Relaxed structures: P63/mmc Ti(10-11) on Ibam SiS2(010)

6 cells of Ti(10-11) on 3 of SiS2(010), with [2-1-1-3] along [001]; the film is strained by +2.3% and −2.8% in the plane and +0.1% along its normal. The learned potential PET-MAD placed the film on the substrate, for up to three pairs of terminations. DFT then relaxed up to 6 Å on each side of the interface, with the rest of the substrate held and the rest of the film rigid, and the same atoms of each slab alone.

The interface (S48Si24Ti72), relaxed in r2SCAN+rVV10:
144
Lattice="5.5245 0 0 0 16.7386 0 0 0 43.2" pbc="T T F"
S 2.76 1.646 6.646
S 5.522 3.941 6.65
S 2.76 7.226 6.646
S 5.522 9.521 6.65
S 2.76 12.806 6.646
S 5.522 15.1 6.65
Si 1.379 2.792 7.8
Si 4.141 2.793 7.8
Si 1.379 8.371 7.8
Si 4.141 8.373 7.8
Si 1.379 13.951 7.8
Si 4.141 13.953 7.8
S 5.522 1.631 8.936
S 2.759 3.947 8.942
S 5.522 7.21 8.936
S 2.759 9.527 8.942
S 5.522 12.79 8.936
S 2.759 15.106 8.942
S 2.762 1.167 11.51
S 0 4.412 11.51
S 2.762 6.747 11.51
S 0 9.992 11.51
S 2.762 12.326 11.51
S 0 15.571 11.51
Si 1.381 0 12.638
Si 4.143 0 12.638
Si 1.381 5.58 12.638
Si 4.143 5.58 12.638
Si 1.381 11.159 12.638
Si 4.143 11.159 12.638
S 0 1.167 13.767
S 2.762 4.412 13.767
S 0 6.747 13.767
S 2.762 9.992 13.767
S 0 12.326 13.767
S 2.762 15.571 13.767
S 2.762 1.623 16.257
S 0 3.957 16.257
S 2.762 7.202 16.257
S 0 9.537 16.257
S 2.762 12.782 16.257
S 0 15.116 16.257
Si 1.381 2.79 17.385
Si 4.143 2.79 17.385
Si 1.381 8.369 17.385
Si 4.143 8.369 17.385
Si 1.381 13.949 17.385
Si 4.143 13.949 17.385
S 0 1.623 18.513
S 2.762 3.957 18.513
S 0 7.202 18.513
S 2.762 9.537 18.513
S 0 12.782 18.513
S 2.762 15.116 18.513
S 0.66 10.402 20.796
S 5.015 15.48 20.941
S 2.412 1.095 21.488
S 3.544 5.889 21.555
Si 4.476 10.801 21.991
Si 1.219 16.143 21.965
S 3.263 12.595 22.073
Si 2.235 10.528 22.341
S 0.775 4.161 22.418
Si 3.466 16.05 22.426
Si 2.207 5.564 23.214
Si 4.844 5.619 23.193
S 0.868 7.394 23.284
S 4.003 2.747 23.929
S 5.333 11.03 24.027
S 0.522 16.692 24.031
S 3.588 8.406 24.161
Ti 1.532 9.508 24.716
Ti 3.152 11.963 24.665
S 2.142 14.006 24.77
Ti 0.588 4.052 24.968
Ti 4.102 15.345 24.976
Ti 2.387 1.412 25.24
Ti 2.17 6.882 25.447
Ti 4.983 6.912 25.364
Ti 3.368 4.406 25.494
Ti 5.178 1.519 25.591
Ti 0.296 12.736 25.681
Ti 4.328 9.834 25.909
Ti 1.233 15.67 26.076
Ti 1.758 10.885 27.248
Ti 2.625 13.609 27.241
Ti 0.695 8.238 27.403
Ti 3.56 16.631 27.372
Ti 5.338 5.359 27.505
Ti 1.538 3.168 27.613
Ti 4.221 2.581 27.659
Ti 0.821 0.643 27.925
Ti 2.574 5.944 27.921
Ti 3.454 8.516 27.908
Ti 4.503 11.623 27.892
Ti 5.297 14.3 27.871
Ti 1.857 15.354 29.541
Ti 5.505 9.791 29.641
Ti 0.982 12.582 29.64
Ti 3.655 4.211 29.724
Ti 4.623 6.985 29.747
Ti 2.769 1.483 29.755
Ti 0.019 2.117 30.061
Ti 0.94 4.907 30.061
Ti 1.861 7.697 30.061
Ti 2.782 10.486 30.061
Ti 3.702 13.276 30.061
Ti 4.623 16.066 30.061
Ti 1.14 0.339 31.904
Ti 2.06 3.128 31.904
Ti 2.981 5.918 31.904
Ti 3.902 8.708 31.904
Ti 4.823 11.498 31.904
Ti 0.219 14.287 31.904
Ti 3.912 1.035 32.285
Ti 4.833 3.825 32.285
Ti 0.229 6.615 32.285
Ti 1.15 9.404 32.285
Ti 2.071 12.194 32.285
Ti 2.991 14.984 32.285
Ti 0.436 2.042 34.105
Ti 1.357 4.832 34.105
Ti 2.277 7.621 34.105
Ti 3.198 10.411 34.105
Ti 4.119 13.201 34.105
Ti 5.04 15.991 34.105
Ti 3.179 2.729 34.551
Ti 4.1 5.518 34.551
Ti 5.021 8.308 34.551
Ti 0.417 11.098 34.551
Ti 1.338 13.888 34.551
Ti 2.259 16.677 34.551
Ti 4.408 0.948 36.188
Ti 5.328 3.738 36.188
Ti 0.725 6.528 36.188
Ti 1.645 9.318 36.188
Ti 2.566 12.107 36.188
Ti 3.487 14.897 36.188
Ti 1.651 1.669 36.592
Ti 2.572 4.459 36.592
Ti 3.493 7.249 36.592
Ti 4.414 10.039 36.592
Ti 5.334 12.828 36.592
Ti 0.731 15.618 36.592

The strained slab of P63/mmc Ti(10-11) alone (Ti72), relaxed in r2SCAN+rVV10:
72
Lattice="5.5245 0 0 0 16.7386 0 0 0 25.6" pbc="T T F"
Ti 5.091 0.832 7.139
Ti 0.488 3.622 7.139
Ti 1.41 6.412 7.14
Ti 2.329 9.201 7.139
Ti 3.25 11.991 7.139
Ti 4.172 14.782 7.14
Ti 2.247 1.444 7.537
Ti 3.17 4.234 7.537
Ti 4.091 7.024 7.536
Ti 5.01 9.813 7.537
Ti 0.407 12.603 7.537
Ti 1.328 15.393 7.536
Ti 4.468 2.549 9.243
Ti 5.388 5.338 9.243
Ti 0.782 8.128 9.244
Ti 1.705 10.918 9.243
Ti 2.626 13.708 9.243
Ti 3.545 16.497 9.244
Ti 0.725 0.356 9.647
Ti 1.647 3.146 9.647
Ti 2.568 5.937 9.647
Ti 3.487 8.726 9.647
Ti 4.409 11.516 9.647
Ti 5.33 14.306 9.647
Ti 2.759 1.392 11.499
Ti 3.68 4.182 11.499
Ti 4.6 6.972 11.499
Ti 5.521 9.761 11.499
Ti 0.918 12.551 11.499
Ti 1.838 15.341 11.499
Ti 5.522 2.073 11.872
Ti 0.919 4.863 11.872
Ti 1.839 7.652 11.872
Ti 2.76 10.442 11.872
Ti 3.681 13.232 11.872
Ti 4.601 16.022 11.872
Ti 1.118 0.294 13.716
Ti 2.039 3.084 13.716
Ti 2.959 5.874 13.716
Ti 3.88 8.664 13.716
Ti 4.801 11.453 13.716
Ti 0.197 14.243 13.716
Ti 3.891 0.991 14.096
Ti 4.811 3.78 14.096
Ti 0.208 6.57 14.096
Ti 1.128 9.36 14.096
Ti 2.049 12.15 14.096
Ti 2.97 14.94 14.096
Ti 0.414 1.997 15.917
Ti 1.335 4.787 15.917
Ti 2.256 7.577 15.917
Ti 3.177 10.367 15.917
Ti 4.097 13.156 15.917
Ti 5.018 15.946 15.917
Ti 3.158 2.684 16.363
Ti 4.078 5.474 16.363
Ti 4.999 8.264 16.363
Ti 0.395 11.053 16.363
Ti 1.316 13.843 16.363
Ti 2.237 16.633 16.363
Ti 4.386 0.904 17.999
Ti 5.307 3.693 17.999
Ti 0.703 6.483 17.999
Ti 1.624 9.273 17.999
Ti 2.545 12.063 17.999
Ti 3.465 14.853 17.999
Ti 1.63 1.625 18.403
Ti 2.55 4.415 18.403
Ti 3.471 7.204 18.403
Ti 4.392 9.994 18.403
Ti 5.313 12.784 18.403
Ti 0.709 15.574 18.403
